Relaxed point defects in MgSiO3 (Pbcn)

Each is one defect in a periodic cell, named by the atoms that it adds and removes. Nearby atoms may have rearranged, and its site needn't be the most stable one. Unless it was free, the lattice is the bulk crystal's, which may come from another functional.

One interstitial Li atom (LiMg32O96Si32, charge +1), relaxed in r2SCAN:
161
Lattice="9.2639 -8.7259 0 -9.2639 -8.7259 0 0 -8.7259 -10.6358" pbc="T T T"
O 1.14 -24.005 -10.251
Si 1.928 -22.62 -10.286
O -5.777 -19.629 -10.268
O 3.494 -19.646 -10.269
Si 2.71 -18.26 -10.288
Si -6.562 -18.243 -10.286
O 1.132 -15.274 -10.266
Si 1.916 -13.888 -10.289
O 1.095 -18.279 -10.227
O -5.724 -13.913 -10.228
O 3.53 -13.911 -10.208
O 1.086 -9.542 -10.219
O -1.392 -21.582 -9.501
O -3.237 -17.232 -9.513
O 6.023 -17.237 -9.51
O -1.396 -12.868 -9.503
Mg 0.005 -19.741 -9.305
Mg -0.001 -16.627 -9.323
Mg -4.631 -15.382 -9.306
Mg 4.633 -15.378 -9.307
Mg -4.632 -12.259 -9.307
Mg 4.632 -12.241 -9.307
Mg -0.005 -11.015 -9.308
Mg 0.001 -7.902 -9.29
O 1.396 -21.595 -9.111
O -6.026 -17.233 -9.099
O 3.243 -17.238 -9.104
O 1.392 -12.857 -9.113
O -1.086 -18.267 -8.393
O -1.139 -15.277 -8.361
O -3.538 -13.912 -8.384
O 5.734 -13.91 -8.405
O -1.095 -9.553 -8.386
O -3.486 -19.628 -8.345
Si -2.702 -18.242 -8.327
O 8.133 -15.274 -8.347
Si -1.926 -13.892 -8.327
Si 7.349 -13.888 -8.324
O -3.495 -10.92 -8.345
Si -2.71 -9.533 -8.326
Si 1.947 -12.275 -7.661
Si 1.924 -21.023 -7.634
O 1.142 -19.636 -7.614
Si -6.551 -16.66 -7.626
Si 2.719 -16.665 -7.634
O 1.101 -16.641 -7.566
O -5.766 -15.274 -7.607
O 3.5 -15.275 -7.599
O -5.725 -12.277 -7.564
O 3.557 -12.266 -7.572
O 1.143 -10.905 -7.611
O 1.098 -7.916 -7.556
O -3.224 -17.663 -6.851
O 7.875 -13.313 -6.853
O -3.236 -8.963 -6.851
O -1.387 -13.336 -6.834
Mg 0.004 -18.307 -6.659
Mg 0.006 -15.192 -6.714
Mg 4.686 -13.933 -6.671
Mg -4.637 -10.808 -6.654
Mg 0.004 -9.566 -6.652
Mg -4.641 -13.932 -6.648
Mg 4.644 -10.799 -6.648
Mg 0.004 -6.447 -6.647
O 1.44 -13.316 -6.476
O 3.24 -17.676 -6.442
O -7.874 -13.31 -6.446
O 3.251 -8.95 -6.437
O -1.131 -19.63 -5.684
Si -2.706 -16.648 -5.663
O -1.084 -16.612 -5.718
O -3.496 -15.264 -5.669
O 5.795 -15.279 -5.693
O -3.543 -12.276 -5.721
Si -1.937 -12.306 -5.666
O 5.735 -12.268 -5.739
Si 7.35 -12.293 -5.669
O -1.115 -10.944 -5.664
Si -2.699 -7.945 -5.671
O -1.084 -7.929 -5.733
Si 2.035 -13.881 -5.051
Si 2.711 -18.252 -4.974
Si -7.348 -13.881 -4.973
O -5.771 -10.91 -4.954
O 3.489 -10.926 -4.951
Si 2.716 -9.529 -4.972
O 1.092 -18.272 -4.906
O 1.102 -15.202 -4.946
O -5.732 -13.905 -4.906
O 3.616 -13.927 -4.926
O 1.1 -9.534 -4.909
O 1.137 -6.543 -4.95
O -3.227 -17.226 -4.188
O -1.432 -12.921 -4.167
O 7.876 -12.864 -4.194
O -3.242 -8.516 -4.198
Mg 0 -19.764 -3.989
Mg 0.001 -16.721 -3.988
Mg -4.684 -15.399 -4
Mg 4.686 -15.399 -3.977
Li -0.001 -14.104 -3.994
Mg -4.666 -12.247 -3.988
Mg 4.667 -12.248 -3.99
Mg -0.001 -10.927 -3.988
Mg 0 -7.87 -3.989
O 3.228 -17.227 -3.79
O -7.875 -12.864 -3.784
O 1.432 -12.925 -3.812
O 3.243 -8.517 -3.78
O -1.092 -18.271 -3.07
O -3.614 -13.926 -3.051
O 5.734 -13.905 -3.071
O -1.1 -9.533 -3.067
O -1.099 -15.199 -3.033
O -3.489 -10.926 -3.026
O 5.771 -10.908 -3.024
Si -2.716 -9.528 -3.005
Si 6.554 -9.525 -3.003
O -1.136 -6.543 -3.028
Si -1.915 -5.154 -3.005
Si -2.033 -13.879 -2.928
O 1.086 -16.612 -2.26
Si 2.708 -16.649 -2.315
O 3.5 -15.266 -2.308
Si -7.35 -12.293 -2.309
Si 1.936 -12.31 -2.313
O 3.542 -12.277 -2.257
O -8.133 -10.905 -2.293
O 1.111 -10.949 -2.313
Si 2.7 -7.946 -2.307
O 3.47 -6.554 -2.286
O -5.735 -12.268 -2.239
O 1.085 -7.93 -2.245
O -1.439 -13.312 -1.503
O -3.251 -8.948 -1.54
O 6.024 -8.949 -1.535
O -1.388 -4.583 -1.532
Mg -0.003 -18.306 -1.318
Mg -0.002 -15.191 -1.265
Mg -4.685 -13.933 -1.307
Mg 4.642 -13.932 -1.329
Mg -4.645 -10.798 -1.329
Mg 4.635 -10.808 -1.324
Mg -0.004 -9.566 -1.325
Mg -0.003 -6.447 -1.331
O 1.388 -13.342 -1.145
O 3.236 -8.964 -1.127
O -6.039 -8.938 -1.126
O 1.39 -4.589 -1.125
O -1.1 -16.639 -0.413
O -3.557 -12.265 -0.406
O 5.725 -12.277 -0.414
O -1.145 -10.902 -0.365
Si -2.712 -7.934 -0.351
O -1.098 -7.916 -0.421
O -3.496 -6.547 -0.37
O 5.765 -6.548 -0.379
O -1.142 -2.183 -0.364
Si -1.947 -12.273 -0.316
Si 6.546 -7.938 -0.344
Si -1.924 -3.571 -0.345

One interstitial Ag atom (AgMg16O48Si16, charge +1), loosely relaxed in r2SCAN:
81
Lattice="0 -8.7259 -5.3179 0 8.7259 -5.3179 9.2639 0 -5.3179" pbc="T T T"
Mg 9.218 0.819 -14.615
Si 6.586 -0.887 -13.692
O 8.187 -0.87 -13.707
O 7.887 2.159 -13.638
O 6.051 -0.049 -12.329
O 7.849 -4.501 -12.229
O 7.907 4.227 -12.213
Mg 9.235 -0.841 -11.954
Mg 9.232 2.324 -11.947
O 3.256 -0.264 -11.675
O 5.683 -3.526 -11.067
O 5.766 2.185 -11.132
Si 7.293 -3.525 -11.031
O 8.014 -2.106 -11.012
Si 6.575 0.811 -10.991
O 8.179 0.835 -11.031
Si 7.313 5.181 -10.994
O 8.071 6.58 -10.966
O 3.453 -2.205 -10.205
O 1.068 -0.828 -10.194
Si 2.679 -0.823 -10.224
O 3.491 3.467 -10.204
O 7.874 -4.112 -9.564
O 5.983 0.232 -9.561
O 7.843 4.546 -9.558
Mg 4.601 -3.564 -9.309
Mg 9.158 -2.281 -9.294
Mg 4.599 2.023 -9.295
Mg 4.601 5.154 -9.307
O 3.209 0.212 -9.055
O 5.734 -2.162 -8.355
O 8.128 -0.784 -8.383
O 5.7 3.517 -8.425
O 5.719 -5.075 -8.325
Si 7.331 -5.044 -8.339
Si 6.515 -0.774 -8.34
O 8.118 2.185 -8.328
Si 7.32 3.565 -8.343
O 5.727 6.514 -8.307
Mg 5.583 -7.049 -8.185
Si 1.859 5.163 -7.65
O 3.662 -6.736 -7.635
Si 1.882 -3.579 -7.619
O 3.496 -3.586 -7.575
O 1.118 -2.187 -7.55
Si 2.657 0.764 -7.593
O 3.476 5.17 -7.59
O 1.041 0.849 -7.547
O 3.507 2.119 -7.517
O 5.972 -0.154 -6.892
Mg 4.584 -2.103 -6.684
Mg 0.003 -6.442 -6.647
Mg 4.525 -5.121 -6.627
Mg 9.238 -0.841 -6.63
Mg 4.657 3.574 -6.644
Mg 4.506 6.608 -6.635
O 1.381 -4.655 -6.465
O 1.286 4.15 -6.48
O 3.138 -0.316 -6.41
O 8.202 0.783 -5.752
O 5.696 -3.546 -5.74
Si 6.593 0.825 -5.717
O 5.935 2.27 -5.721
Si 1.874 -5.177 -4.956
O 3.395 -2.366 -5.037
Si 1.856 3.664 -4.993
O 3.454 3.776 -4.995
O 1.051 -6.536 -4.892
Si 2.607 -0.994 -4.946
O 1.008 -0.862 -4.894
Ag 3.836 1.57 -4.941
O 1.144 2.224 -4.934
O 6.081 0.166 -4.242
Mg 0.008 0.853 -3.966
Mg 0.011 6.405 -3.985
O 1.342 -4.132 -3.805
O 1.299 4.634 -3.781
O 3.171 -0.196 -3.618
O 1.076 -2.177 -2.299
Si 2.732 0.681 -2.279
O 1.128 0.839 -2.231

One interstitial Ag atom (AgMg16O48Si16, charge +3), loosely relaxed in r2SCAN:
81
Lattice="0 -8.7259 -5.3179 0 8.7259 -5.3179 9.2639 0 -5.3179" pbc="T T T"
Mg 9.214 0.859 -14.649
O 8.208 -0.829 -13.711
O 7.872 2.201 -13.659
Si 6.611 -0.908 -13.629
O 6.119 -0.076 -12.255
O 7.844 -4.554 -12.203
O 7.908 4.263 -12.219
Mg 9.193 2.366 -12.082
Mg 9.256 -0.796 -11.967
O 3.282 -0.34 -11.742
O 5.805 2.196 -11.192
O 5.693 -3.56 -11.068
O 8.031 -2.092 -11.055
Si 7.308 -3.511 -11.046
Si 6.64 0.843 -10.958
O 8.252 0.922 -11.017
Si 7.323 5.241 -11.008
O 8.06 6.651 -10.992
Si 2.674 -0.842 -10.255
O 3.419 -2.258 -10.223
O 1.065 -0.799 -10.232
O 3.515 3.5 -10.222
O 7.878 -4.064 -9.564
O 7.879 4.641 -9.559
O 6.034 0.321 -9.518
Mg 4.684 -3.494 -9.281
Mg 9.16 -2.266 -9.311
Mg 4.621 2.038 -9.34
Mg 4.618 5.18 -9.322
O 3.225 0.199 -9.101
O 5.766 3.488 -8.455
O 5.764 -2.115 -8.374
O 8.15 -0.747 -8.38
O 8.258 2.269 -8.424
Si 7.384 3.603 -8.382
O 5.709 -5.055 -8.342
Si 7.322 -4.993 -8.349
Si 6.538 -0.727 -8.323
O 5.759 6.486 -8.259
Mg 5.674 -7.046 -8.044
Si 1.863 5.165 -7.68
O 3.687 -6.73 -7.615
Si 1.909 -3.509 -7.591
O 3.522 -3.546 -7.588
O 1.167 -2.11 -7.554
Si 2.678 0.794 -7.649
O 1.061 0.908 -7.569
O 3.526 2.148 -7.57
O 3.477 5.145 -7.59
O 5.949 -0.166 -6.863
Mg 4.69 3.59 -6.757
Mg 0.004 -6.395 -6.66
Mg 4.622 -2.051 -6.685
Mg 9.248 -0.821 -6.652
Mg 4.555 -5.061 -6.622
Mg 4.527 6.58 -6.631
O 1.398 -4.6 -6.469
O 1.255 4.142 -6.472
O 3.163 -0.242 -6.433
O 5.707 -3.508 -5.743
O 8.078 0.932 -5.742
Si 6.484 0.763 -5.627
O 5.568 2.123 -5.528
O 3.48 3.807 -5.068
Si 1.894 -5.171 -4.975
O 3.419 -2.3 -5.014
Si 2.62 -0.94 -5.019
Si 1.829 3.798 -4.992
O 1.083 -6.538 -4.943
O 1.028 -0.82 -4.891
Ag 3.588 1.864 -4.776
O 1.464 2.216 -4.783
O 6.038 0.133 -4.156
Mg 0 6.466 -3.987
Mg 0.039 0.82 -3.945
O 1.339 -4.16 -3.802
O 3.227 0.036 -3.776
O 1.313 4.711 -3.78
O 1.099 -2.171 -2.315
Si 2.746 0.688 -2.259
O 1.147 0.82 -2.215

One interstitial Ag atom (AgMg16O48Si16, charge -1), loosely relaxed in r2SCAN:
81
Lattice="0 -8.7259 -5.3179 0 8.7259 -5.3179 9.2639 0 -5.3179" pbc="T T T"
Si 6.588 -0.817 -13.662
O 8.198 -0.764 -13.67
O 8.085 2.229 -13.678
O 7.837 -4.481 -12.248
O 5.995 -0.216 -12.224
O 7.906 4.239 -12.231
Mg 9.208 2.314 -11.975
O 3.219 0.318 -11.353
O 5.667 -3.512 -11.11
Si 7.28 -3.502 -11.048
O 8.03 -2.099 -11.003
Si 6.54 0.779 -11.017
O 8.16 0.806 -11.046
O 5.782 2.178 -11.046
Si 7.312 5.154 -10.992
O 8.065 6.561 -10.925
O 3.476 -2.08 -10.444
O 3.509 3.453 -10.263
O 1.078 -0.814 -10.169
Si 2.697 -0.701 -10.219
O 7.866 -4.096 -9.583
O 7.832 4.473 -9.577
O 5.996 0.215 -9.55
Mg 4.569 -3.431 -9.392
Mg 9.197 -2.291 -9.309
Mg 0.011 0.841 -9.26
Mg 9.26 0.821 -9.276
Mg 4.554 1.949 -9.326
Mg 4.661 5.121 -9.334
Mg 9.234 6.482 -9.258
Mg 5.046 -6.703 -9.181
O 3.253 0.171 -8.975
O 5.749 -5.069 -8.394
Si 7.363 -5.068 -8.36
O 8.126 -0.818 -8.371
O 5.688 3.484 -8.415
O 5.866 6.491 -8.407
O 5.706 -2.149 -8.342
Si 6.51 -0.773 -8.332
O 8.082 2.139 -8.262
Si 7.305 3.532 -8.335
O 3.654 -6.705 -7.794
Si 1.894 5.152 -7.727
Si 1.867 -3.553 -7.646
O 3.481 -3.597 -7.641
O 3.505 5.103 -7.634
O 1 -2.243 -7.506
Si 2.739 0.638 -7.483
O 1.103 0.837 -7.473
O 3.573 2.036 -7.487
O 6.009 -0.121 -6.893
Mg 4.479 6.719 -6.888
Mg 0.043 -6.5 -6.66
Mg 4.599 -5.249 -6.692
Mg 4.521 -2.145 -6.663
O 1.4 -4.707 -6.552
Mg 9.252 -0.868 -6.623
Mg 0.044 -0.819 -6.565
O 3.134 -0.705 -6.643
Mg 4.629 3.514 -6.647
O 1.345 4.09 -6.587
O 5.703 -3.595 -5.783
Si 6.609 0.817 -5.701
O 8.22 0.767 -5.733
O 5.94 2.274 -5.651
Si 1.9 -5.181 -5.021
Ag 2.943 1.422 -4.967
O 3.417 3.718 -4.974
Si 1.79 3.771 -5.036
O 1.06 -6.522 -4.913
O 3.513 -2.327 -4.933
O 0.854 2.465 -4.862
O 1.11 -0.914 -4.803
Si 2.799 -0.876 -4.759
O 6.086 0.225 -4.216
O 1.378 -4.099 -3.898
O 1.326 4.823 -3.881
O 3.253 -0.759 -2.968
O 1.005 -2.27 -2.255
Si 2.789 0.659 -2.25
O 1.149 0.807 -2.268

One interstitial Ag atom (AgMg16O48Si16, atomic moments summing to 0.7 μB), loosely relaxed in r2SCAN:
81
Lattice="0 -8.7259 -5.3179 0 8.7259 -5.3179 9.2639 0 -5.3179" pbc="T T T"
Mg 9.256 0.841 -14.593
Si 6.576 -0.835 -13.676
O 8.187 -0.781 -13.682
O 8.062 2.224 -13.677
O 7.849 -4.504 -12.23
O 5.991 -0.228 -12.235
O 7.911 4.234 -12.211
Mg 9.204 2.323 -11.972
O 3.249 0.193 -11.4
O 5.688 -3.521 -11.097
O 8.151 0.817 -11.058
O 5.76 2.174 -11.077
Si 7.302 -3.514 -11.037
O 8.052 -2.11 -11.012
Si 6.531 0.782 -11.035
Si 7.312 5.164 -10.983
O 8.066 6.569 -10.93
O 3.457 -2.149 -10.426
O 3.51 3.442 -10.254
O 1.072 -0.82 -10.181
Si 2.689 -0.767 -10.221
O 7.879 -4.088 -9.565
O 5.989 0.226 -9.563
O 7.833 4.492 -9.563
Mg 4.582 -3.462 -9.375
Mg 9.191 -2.285 -9.305
Mg 9.228 0.837 -9.276
Mg 4.596 1.969 -9.327
Mg 4.642 5.113 -9.333
Mg 9.243 6.473 -9.261
Mg 5.131 -6.715 -9.115
O 3.257 0.079 -8.955
O 5.753 -5.048 -8.377
O 5.702 -2.143 -8.353
O 8.124 -0.811 -8.383
O 5.691 3.486 -8.406
O 5.832 6.487 -8.411
Si 7.37 -5.056 -8.343
Si 6.507 -0.768 -8.349
O 8.085 2.147 -8.274
Si 7.309 3.539 -8.331
O 3.638 -6.722 -7.832
Si 1.894 5.166 -7.704
O 3.491 -3.59 -7.629
Si 1.878 -3.543 -7.625
O 3.507 5.128 -7.625
O 1.075 -2.184 -7.512
Si 2.721 0.663 -7.53
O 1.097 0.829 -7.485
O 3.55 2.047 -7.515
O 5.996 -0.119 -6.91
Mg 4.555 6.665 -6.809
Mg 0.031 -6.475 -6.654
Mg 4.59 -5.222 -6.686
Mg 4.544 -2.139 -6.67
Mg 9.238 -0.861 -6.626
Mg 0.006 -0.811 -6.59
Mg 4.628 3.521 -6.642
O 1.396 -4.675 -6.519
O 3.195 -0.55 -6.5
O 1.33 4.133 -6.548
O 5.701 -3.579 -5.773
Si 6.596 0.81 -5.714
O 8.206 0.78 -5.741
O 5.896 2.253 -5.638
Si 1.899 -5.181 -4.999
O 3.427 -2.398 -4.985
Ag 2.992 1.439 -4.98
O 3.424 3.721 -4.97
Si 1.799 3.772 -5.014
O 1.074 -6.535 -4.916
O 0.917 2.417 -4.873
Si 2.74 -0.958 -4.794
O 1.092 -0.856 -4.827
O 6.064 0.2 -4.234
O 1.373 -4.117 -3.861
O 1.307 4.787 -3.836
O 3.242 -0.639 -3.154
O 1.048 -2.22 -2.279
O 1.145 0.818 -2.267
Si 2.768 0.665 -2.237

One interstitial Ag atom (AgMg16O48Si16, charge +2, atomic moments summing to 0.9 μB), loosely relaxed in r2SCAN:
81
Lattice="0 -8.7259 -5.3179 0 8.7259 -5.3179 9.2639 0 -5.3179" pbc="T T T"
Mg 9.224 0.858 -14.629
Si 6.602 -0.883 -13.666
O 8.201 -0.836 -13.715
O 7.907 2.195 -13.638
O 6.09 -0.06 -12.29
O 7.844 -4.53 -12.207
O 7.916 4.262 -12.209
Mg 9.253 -0.812 -11.965
Mg 9.251 2.344 -11.99
O 3.281 -0.265 -11.689
O 5.785 2.195 -11.178
O 5.692 -3.525 -11.072
Si 7.305 -3.507 -11.036
O 8.027 -2.089 -11.038
Si 6.614 0.836 -10.975
O 8.22 0.887 -11.022
Si 7.326 5.231 -11.001
O 8.073 6.636 -10.981
O 3.435 -2.219 -10.219
O 1.073 -0.789 -10.212
Si 2.684 -0.815 -10.232
O 3.51 3.494 -10.218
O 7.88 -4.073 -9.56
O 7.867 4.62 -9.553
O 6.012 0.295 -9.538
Mg 4.654 -3.512 -9.298
Mg 9.16 -2.256 -9.303
Mg 4.61 2.04 -9.32
Mg 4.613 5.182 -9.324
O 3.231 0.207 -9.057
O 5.757 -2.126 -8.371
O 8.145 -0.747 -8.384
O 8.191 2.24 -8.382
O 5.738 3.517 -8.449
Si 7.358 3.598 -8.366
O 5.728 -5.059 -8.335
Si 7.343 -5.009 -8.336
Si 6.533 -0.738 -8.334
O 5.742 6.518 -8.293
Mg 5.637 -7.037 -8.081
O 3.675 -6.716 -7.657
Si 1.867 5.191 -7.671
O 3.518 -3.554 -7.591
Si 1.904 -3.534 -7.611
O 1.151 -2.138 -7.564
Si 2.675 0.793 -7.609
O 1.059 0.876 -7.559
O 3.484 5.181 -7.597
O 3.511 2.157 -7.542
O 5.967 -0.16 -6.875
Mg 0.013 -6.401 -6.659
Mg 4.609 -2.062 -6.687
Mg 4.675 3.616 -6.721
Mg 4.543 -5.075 -6.631
Mg 9.248 -0.805 -6.642
Mg 4.52 6.621 -6.636
O 1.398 -4.614 -6.472
O 1.281 4.18 -6.48
O 3.17 -0.231 -6.382
O 5.709 -3.51 -5.745
Si 6.541 0.804 -5.674
O 8.144 0.877 -5.75
O 5.732 2.203 -5.645
Si 1.891 -5.158 -4.968
O 3.404 -2.333 -5.047
Si 2.617 -0.963 -4.964
Si 1.843 3.739 -5.002
O 3.475 3.811 -5.031
O 1.073 -6.52 -4.918
O 1.02 -0.834 -4.898
Ag 3.717 1.757 -4.867
O 1.31 2.216 -4.918
O 6.057 0.178 -4.196
Mg 0.038 0.856 -3.963
Mg 0.014 6.454 -3.992
O 1.351 -4.126 -3.808
O 1.315 4.671 -3.783
O 3.198 -0.104 -3.671
O 1.094 -2.147 -2.314
Si 2.744 0.694 -2.272
O 1.142 0.848 -2.224

One interstitial C atom (CMg16O48Si16, charge +2), loosely relaxed in r2SCAN:
81
Lattice="0 -8.7259 -5.3179 0 8.7259 -5.3179 9.2639 0 -5.3179" pbc="T T T"
O 8.238 -0.807 -13.757
Si 6.63 -1.004 -13.744
O 7.86 2.053 -13.706
O 6.048 -0.293 -12.335
O 7.822 4.323 -12.289
O 7.886 -4.661 -12.231
Mg 4.725 -2.118 -11.98
O 3.294 -0.096 -11.749
Si 7.387 -3.58 -11.093
O 8.179 -2.198 -11.08
Si 6.526 0.661 -11.062
O 8.142 0.85 -11.128
O 5.765 -3.606 -11.021
O 5.681 2.019 -10.985
Si 7.364 5.164 -10.902
O 8.186 6.524 -10.908
O 3.624 -2.079 -10.279
O 1.182 -0.821 -10.252
Si 2.796 -0.721 -10.31
O 3.503 3.541 -10.21
O 6.07 -0.181 -9.701
O 7.92 -4.143 -9.585
O 7.911 4.358 -9.593
Mg 4.438 -3.565 -9.39
Mg 0.137 0.694 -9.41
Mg 0.139 -2.277 -9.302
Mg 4.535 2.075 -9.304
Mg 4.619 5.152 -9.262
O 3.254 0.29 -9.086
C 6.714 -6.883 -8.486
O 5.629 -4.968 -8.384
Si 6.726 -0.93 -8.431
O 8.312 -0.877 -8.431
Si 7.307 3.445 -8.362
O 5.697 3.47 -8.402
Si 6.941 -4.05 -8.305
O 6.231 -2.526 -8.337
O 8.014 2.018 -8.325
O 5.961 6.287 -8.275
O 3.447 -6.432 -7.623
Si 1.969 -3.466 -7.58
O 1.2 -2.076 -7.598
Si 2.693 0.833 -7.601
O 1.062 0.913 -7.582
O 3.456 2.222 -7.572
Si 1.955 5.156 -7.597
O 3.591 -3.392 -7.545
O 3.567 5.154 -7.511
O 6.02 -0.381 -7.045
Mg 0.014 -0.788 -6.664
Mg 9.172 2.232 -6.651
Mg 4.606 -5.217 -6.59
Mg 0.045 2.373 -6.555
Mg 4.664 3.467 -6.634
Mg 4.633 -2.012 -6.492
O 1.42 -4.462 -6.403
O 3.247 -0.197 -6.43
O 1.35 4.162 -6.409
Si 6.521 0.58 -5.759
O 5.743 -3.535 -5.698
O 8.138 0.717 -5.744
O 5.701 1.957 -5.655
O 1.023 -6.48 -4.953
Si 1.884 -5.129 -4.963
O 1.121 -0.746 -4.919
Si 2.735 -0.73 -4.932
O 1.097 2.239 -4.87
Si 1.904 3.608 -4.93
O 3.521 3.556 -4.921
O 3.509 -2.126 -4.842
O 6.022 -0.305 -4.463
Mg 0.19 -2.304 -4.085
Mg 0.013 0.824 -3.988
Mg 4.545 2.079 -3.996
O 3.267 0.325 -3.779
O 1.457 4.685 -3.76
O 1.394 -4.133 -3.746
O 1.221 -2.16 -2.295
Si 2.704 0.879 -2.297
O 1.093 0.841 -2.226
Mg 0.075 -0.879 -1.342

One interstitial C atom (CMg16O48Si16, charge +4), loosely relaxed in r2SCAN:
81
Lattice="0 -8.7259 -5.3179 0 8.7259 -5.3179 9.2639 0 -5.3179" pbc="T T T"
O 8.19 -0.822 -13.788
Si 6.565 -0.885 -13.639
O 6.028 0.177 -12.522
O 7.95 -4.37 -12.3
O 7.833 4.491 -12.302
Mg 4.531 -2.137 -11.888
O 3.231 -0.261 -11.746
O 8.179 0.967 -11.171
Si 7.326 -3.427 -11.117
Si 6.558 0.863 -11.121
O 5.717 -3.598 -11.002
O 8.005 -1.98 -11.05
Si 7.253 5.312 -10.995
O 5.782 2.229 -10.866
O 1.088 -0.906 -10.271
C 7.213 -6.916 -10.192
O 3.523 -2.145 -10.15
Si 2.728 -0.774 -10.242
O 3.536 3.558 -10.132
O 6.06 -0.116 -9.828
O 7.97 -4.04 -9.657
O 7.925 4.79 -9.603
Mg 4.457 -3.591 -9.309
Mg 0.211 0.741 -9.348
Mg 9.255 0.893 -9.346
Mg 0.102 -2.341 -9.163
Mg 4.65 2.151 -9.233
Mg 4.577 5.239 -9.201
O 7.837 -6.698 -9.138
Mg 4.594 -6.597 -9.144
O 3.198 0.272 -9.069
O 1.347 4.09 -8.798
Si 6.668 -0.978 -8.606
O 6.23 -2.576 -8.487
Si 6.962 -4.119 -8.387
O 8.245 -0.774 -8.405
O 8.227 2.34 -8.416
O 5.782 3.615 -8.371
Si 7.389 3.696 -8.393
O 5.66 -5.033 -8.33
O 5.831 6.453 -8.069
Si 2.748 0.833 -7.561
O 1.113 0.968 -7.574
Si 1.893 5.017 -7.562
O 3.456 -6.482 -7.49
Si 1.937 -3.509 -7.463
O 3.554 -3.471 -7.486
O 1.171 -2.11 -7.519
O 3.645 2.144 -7.482
O 3.502 5.115 -7.472
O 5.924 -0.522 -7.146
Mg 0.257 -6.202 -6.886
Mg 0.007 -0.704 -6.657
Mg 0.139 2.428 -6.559
Mg 4.658 3.586 -6.621
Mg 4.61 -5.179 -6.535
Mg 4.389 -2.001 -6.508
O 3.22 -0.236 -6.395
O 1.386 -4.449 -6.229
O 1.314 4.269 -6.205
O 7.833 -1.824 -5.812
Si 6.851 -0.471 -5.816
O 5.659 -3.392 -5.685
O 7.886 0.84 -5.722
O 6.102 2.209 -5.297
O 1.163 -6.659 -5.134
Si 1.926 -5.269 -4.867
O 1.07 -0.697 -4.895
Si 2.684 -0.716 -4.88
O 1.209 2.171 -4.896
O 3.565 3.529 -4.855
O 3.379 -2.153 -4.794
Si 1.942 3.573 -4.825
O 5.96 -0.393 -4.495
Mg 0.065 -2.243 -4.159
O 3.306 0.317 -3.746
O 1.409 4.517 -3.57
O 1.13 -2.326 -2.479
O 1.114 0.813 -2.268
Si 2.74 0.825 -2.261
Mg 0.344 -0.889 -1.535

One interstitial C atom (CMg16O48Si16), loosely relaxed in r2SCAN:
81
Lattice="0 -8.7259 -5.3179 0 8.7259 -5.3179 9.2639 0 -5.3179" pbc="T T T"
Mg 9.219 0.754 -14.695
O 8.184 -0.951 -13.987
O 7.573 1.807 -13.733
O 6.1 0.291 -12.422
O 7.912 -4.64 -12.163
O 7.899 3.854 -12.188
Mg 9.179 -0.869 -12.001
Mg 4.761 -1.976 -11.91
O 3.327 -0.176 -11.732
O 8.322 6.312 -11.162
O 5.798 -3.519 -10.977
Si 6.609 0.86 -11.009
O 8.232 0.879 -11.031
Si 7.419 5.01 -11.027
Si 7.408 -3.667 -10.933
O 8.262 -2.322 -10.915
O 5.82 2.207 -10.67
O 1.148 -0.786 -10.25
Si 2.767 -0.732 -10.265
O 3.559 -2.111 -10.201
O 6.096 -0.37 -10.062
O 3.501 3.536 -10.115
O 7.874 -4.443 -9.529
O 7.916 4.518 -9.522
Mg 4.621 -6.59 -9.204
Mg 4.658 -3.42 -9.19
Mg 4.657 5.239 -9.225
O 3.248 0.327 -9.076
Mg 4.607 2.129 -9.105
Si 6.581 7.923 -9.029
Si 6.591 -0.785 -8.564
C 6.215 -7.816 -8.404
O 8.211 -0.823 -8.446
O 8.168 2.177 -8.376
O 5.711 6.736 -8.373
Si 7.188 -5.303 -8.329
O 5.627 -5.016 -8.279
Si 7.359 3.543 -8.321
O 5.741 3.606 -8.279
O 5.825 -2.112 -8.134
O 1.147 -2.118 -7.6
O 6.039 0.483 -7.65
Si 2.67 0.843 -7.589
O 1.034 0.878 -7.584
O 3.424 -6.47 -7.519
Si 1.953 -3.492 -7.527
O 3.4 2.26 -7.493
Si 1.989 5.219 -7.545
O 3.601 5.218 -7.474
O 3.559 -3.457 -7.447
Mg 0.003 -6.427 -6.653
Mg 4.602 -5.206 -6.517
Mg 4.759 -2.064 -6.461
Mg 0.1 2.323 -6.512
Mg 4.649 3.563 -6.541
O 3.244 -0.18 -6.43
O 1.399 -4.487 -6.333
O 1.416 4.251 -6.327
Si 6.496 0.767 -6.089
O 8.119 0.802 -5.858
O 5.802 -3.635 -5.676
O 5.703 2.07 -5.615
O 6.07 -0.68 -5.338
O 1.006 -6.468 -4.875
Si 1.884 -5.126 -4.88
O 3.471 -2.167 -4.889
Si 2.733 -0.753 -4.949
O 1.116 -0.748 -4.921
O 1.226 2.226 -4.886
Si 1.982 3.632 -4.88
O 3.587 3.633 -4.82
Mg 0.126 6.355 -4.069
Mg 0.155 -2.237 -3.975
Mg 0.067 0.844 -3.97
O 3.267 0.267 -3.758
O 1.388 -4.123 -3.663
O 1.428 4.615 -3.681
O 1.266 -2.089 -2.29
Si 2.737 0.822 -2.274
O 1.119 0.816 -2.205
Mg 0.018 -0.85 -1.359
